Relaxed surfaces of Sb10Se3 (R-3m)

Miller indices refer to the conventional cell with roughly a = 4.3 Å, c = 75.4 Å. A slab's termination, or an adsorbate's site, needn't be the most stable one. Unless it was free, the lattice is the bulk crystal's, which may come from another functional.

A (0001) slab (Sb10Se3), relaxed in r2SCAN+D4 with the first 7 atoms held:
13
Lattice="4.2255 0 0 -2.1128 3.6594 0 0 0 36.7126" pbc="T T F"
Sb 0 0 12.111
Se 0 2.44 13.568
Sb 2.113 1.22 16.056
Sb 0 0 17.607
Sb 0 2.44 20.052
Sb 2.113 1.22 21.599
Sb 0 0 24.03
Se 0 0 7.133
Sb 0 2.44 8.551
Se 2.113 1.22 10.375
Sb 0 2.44 25.572
Sb 2.113 1.22 28.001
Sb 0 0 29.552

A (0001) slab (Sb10Se3), relaxed in r2SCAN+D4:
13
Lattice="4.2255 0 0 -2.1128 3.6594 0 0 0 36.7696" pbc="T T F"
Sb 0 0 7.088
Sb 0 2.44 8.641
Sb 2.113 1.22 11.11
Sb 0 0 12.656
Se 0 2.44 15.169
Sb 2.113 1.22 16.621
Se 0 0 18.385
Sb 0 2.44 20.148
Se 2.113 1.22 21.6
Sb 0 0 24.114
Sb 0 2.44 25.66
Sb 2.113 1.22 28.129
Sb 0 0 29.682
